Relaxed surfaces of MgMo2O4 (Fd-3m)

Miller indices refer to the conventional cell with roughly a = 9.0 Å. A slab's termination, or an adsorbate's site, needn't be the most stable one. Unless it was free, the lattice is the bulk crystal's, which may come from another functional.

A (110) slab (8 Mg, 16 Mo and 32 O atoms, net moment 2 μB), relaxed in r2SCAN+rVV10+U with the first 28 atoms held:
56
Lattice="6.1605 0 0 0 8.85 0 0 0 25.4501" pbc="T T F"
Mg 0 1.106 10.408
Mg 3.08 3.319 10.408
O 1.488 4.499 10.376
O 4.672 4.499 10.44
Mo 1.54 6.637 10.445
Mo 4.62 6.637 10.37
O 1.592 8.776 10.376
O 4.569 8.776 10.44
Mo 3.043 0 11.948
Mo 0.038 4.425 11.948
O 6.128 6.564 11.896
O 3.112 6.711 11.896
O 3.112 2.139 12
O 6.128 2.286 12
O 1.592 0.074 13.52
O 4.569 0.074 13.456
Mo 1.54 2.212 13.451
Mo 4.62 2.212 13.526
O 1.488 4.351 13.52
O 4.672 4.351 13.456
Mg 3.08 5.531 13.488
Mg 0 7.744 13.488
Mo 3.118 0 15.028
O 3.048 2.139 14.977
O 0.032 2.286 14.977
Mo 6.123 4.425 15.028
O 0.032 6.564 15.08
O 3.048 6.711 15.08
O 1.681 0.148 7.323
Mo 1.54 2.212 7.33
O 1.4 4.277 7.323
O 4.657 0.109 7.381
Mo 4.62 2.212 7.41
O 4.584 4.316 7.381
Mg 2.986 5.262 7.641
Mg 0.095 8.013 7.641
O 2.961 2.127 8.798
O 0.119 2.298 8.798
Mo 6.098 4.436 8.802
Mo 3.143 8.839 8.802
O 0.04 6.568 8.914
O 3.041 6.707 8.914
O 1.472 4.527 16.549
Mo 4.62 6.637 16.529
O 1.609 8.748 16.549
Mg 0.026 1.071 16.559
Mg 3.054 3.354 16.559
O 4.646 4.492 16.571
O 4.594 8.783 16.571
Mo 1.54 6.637 16.722
Mo 3.084 0.447 17.935
Mo 6.157 3.978 17.935
O 0.044 6.278 17.851
O 3.036 6.997 17.851
O 0.007 2.154 18.14
O 3.073 2.271 18.14

A (110) slab (8 Mg, 16 Mo and 32 O atoms), relaxed in r2SCAN+rVV10+U:
56
Lattice="6.1605 0 0 0 8.85 0 0 0 27.0044" pbc="T T F"
O 5.997 2.314 7.318
Mo 0.01 4.128 7.499
O 0.035 6.39 7.553
Mg 6.056 1.055 8.808
Mo 4.685 6.766 8.84
O 1.553 4.539 8.851
O 4.724 4.578 8.913
Mo 1.506 6.777 8.927
O 4.491 8.725 8.942
O 1.468 8.783 8.984
Mg 3.145 3.559 9.218
Mo 3.002 0.004 10.387
Mo 0.066 4.402 10.427
O 0.003 6.511 10.379
O 3.116 6.727 10.378
O 3.11 2.144 10.481
O 6.111 2.273 10.469
Mo 1.53 2.19 11.925
O 4.661 4.348 11.882
O 1.592 0.071 12.044
O 4.561 0.071 11.95
Mo 4.619 2.196 12.003
O 1.516 4.34 11.975
Mg 3.084 5.565 11.978
Mg 0 7.762 11.961
O 0.029 2.289 13.439
Mo 3.119 0 13.521
O 3.042 2.135 13.46
Mo 6.122 4.425 13.484
O 0.038 6.56 13.545
O 3.051 6.714 13.565
Mg 6.157 1.14 15.027
Mg 3.08 3.337 15.043
O 1.488 4.496 14.96
Mo 4.622 6.621 15.001
O 1.564 8.765 15.03
O 4.68 4.496 15.054
Mo 1.551 6.615 15.079
O 4.58 8.773 15.122
O 6.131 6.569 16.523
O 3.13 6.698 16.535
O 3.077 2.086 16.626
O 6.125 2.302 16.626
Mo 0.079 4.429 16.617
Mo 3.014 8.827 16.577
Mg 6.096 7.984 17.787
O 1.612 4.358 18.02
O 4.517 0.153 18.091
Mo 1.574 2.352 18.078
O 4.75 4.3 18.063
O 1.527 0.114 18.153
Mo 4.556 2.341 18.164
Mg 3.185 5.479 18.197
O 3.046 1.965 19.452
Mo 3.071 8.553 19.506
O 3.244 6.739 19.686

A (110) slab (8 Mg, 16 Mo and 32 O atoms, net moment 2 μB), relaxed in r2SCAN+rVV10+U with the first 22 atoms held:
56
Lattice="6.1605 0 0 0 8.85 0 0 0 26.901" pbc="T T F"
O 4.569 0.074 11.93
Mo 1.54 2.212 11.925
O 4.672 4.351 11.93
O 1.592 0.074 11.994
Mo 4.62 2.212 12
O 1.488 4.351 11.994
Mg 3.08 5.531 11.962
Mg 0 7.744 11.962
Mo 3.118 0 13.502
O 3.048 2.139 13.451
O 0.032 2.286 13.451
Mo 6.123 4.425 13.502
O 0.032 6.564 13.554
O 3.048 6.711 13.554
Mg 0 1.106 15.042
Mg 3.08 3.319 15.042
O 1.488 4.499 15.01
Mo 4.62 6.637 15.005
O 1.592 8.776 15.01
O 4.672 4.499 15.075
Mo 1.54 6.637 15.08
O 4.569 8.776 15.075
Mo 3.612 0.206 7.267
O 3.08 7.069 7.416
O 0.009 6.087 7.47
O 4.747 2.289 7.696
Mo 5.959 4.068 7.655
O 1.541 4.316 8.736
Mo 4.612 6.638 8.836
Mo 1.548 6.672 8.8
Mg 6.032 1.119 8.948
Mg 3.244 3.18 8.868
O 1.451 8.813 8.93
O 4.615 4.543 9.046
O 4.561 8.727 9.017
O 3.071 6.729 10.347
Mo 0.075 4.432 10.44
O 0.004 6.52 10.351
Mo 2.974 8.839 10.414
O 3.103 2.13 10.489
O 6.131 2.305 10.499
O 6.118 6.55 16.536
O 3.125 6.72 16.545
Mo 3.027 0.011 16.622
Mo 0.048 4.378 16.628
O 3.112 2.161 16.673
O 6.106 2.251 16.695
Mg 6.117 8.06 17.743
Mg 3.135 5.275 17.826
O 4.562 0.266 18.03
O 1.544 0.145 18.058
Mo 1.548 2.257 18.092
O 4.699 4.208 18.058
O 1.532 4.328 18.076
Mo 4.445 2.234 18.282
O 3.169 2.325 19.529

A (110) slab (12 Mg, 24 Mo and 48 O atoms, net moment 2 μB), relaxed in r2SCAN+rVV10+U with the first 34 atoms held:
84
Lattice="6.1605 0 0 0 8.85 0 0 0 33.0616" pbc="T T F"
Mo 3.118 0 13.502
O 3.048 2.139 13.451
O 0.032 2.286 13.451
Mo 6.123 4.425 13.502
O 0.032 6.564 13.554
O 3.048 6.711 13.554
Mg 0 1.106 15.042
Mg 3.08 3.319 15.042
O 1.488 4.499 15.01
Mo 4.62 6.637 15.005
O 1.592 8.776 15.01
O 4.672 4.499 15.075
Mo 1.54 6.637 15.08
O 4.569 8.776 15.075
O 6.128 6.564 16.531
O 3.112 6.711 16.531
Mo 3.043 0 16.582
O 3.112 2.139 16.634
O 6.128 2.286 16.634
Mo 0.038 4.425 16.582
O 4.569 0.074 18.09
Mo 1.54 2.212 18.085
O 4.672 4.351 18.09
Mg 3.08 5.531 18.123
Mg 0 7.744 18.123
O 1.592 0.074 18.155
Mo 4.62 2.212 18.16
O 1.488 4.351 18.155
O 3.048 2.139 19.611
O 0.032 2.286 19.611
Mo 3.118 0 19.663
Mo 6.123 4.425 19.663
O 0.032 6.564 19.714
O 3.048 6.711 19.714
Mo 3.604 0.217 7.263
O 3.067 7.082 7.4
O 6.152 6.089 7.458
Mo 5.951 4.066 7.646
O 4.74 2.288 7.695
O 1.545 4.317 8.705
Mo 4.595 6.645 8.823
Mo 1.534 6.676 8.776
Mg 3.24 3.184 8.868
O 1.426 8.812 8.93
Mg 6.009 1.12 8.956
O 4.615 4.547 9.042
O 4.522 8.737 9.028
O 6.156 6.517 10.325
O 3.052 6.743 10.328
Mo 2.936 -0.001 10.429
Mo 0.092 4.428 10.423
O 3.096 2.136 10.493
O 6.132 2.302 10.506
O 4.543 0.075 11.912
Mo 1.538 2.205 11.941
O 4.715 4.378 11.9
Mg 3.09 5.56 11.925
Mg 6.139 7.724 11.92
O 1.546 0.077 12.042
Mo 4.616 2.213 12.002
O 1.509 4.354 11.989
Mg 6.159 1.136 21.208
Mg 3.074 3.336 21.162
O 1.494 4.509 21.162
O 4.654 4.498 21.231
Mo 1.538 6.64 21.235
Mo 4.624 6.634 21.151
O 1.572 8.773 21.158
O 4.596 8.77 21.227
O 6.116 6.553 22.687
O 3.127 6.729 22.692
Mo 3.028 0.018 22.756
O 3.112 2.171 22.805
Mo 0.045 4.387 22.779
O 6.106 2.264 22.853
Mg 6.114 8.075 23.877
Mg 3.135 5.281 23.969
O 1.546 0.156 24.19
O 4.557 0.276 24.168
Mo 1.558 2.267 24.235
O 4.698 4.216 24.209
O 1.53 4.337 24.224
Mo 4.434 2.243 24.428
O 3.164 2.333 25.681
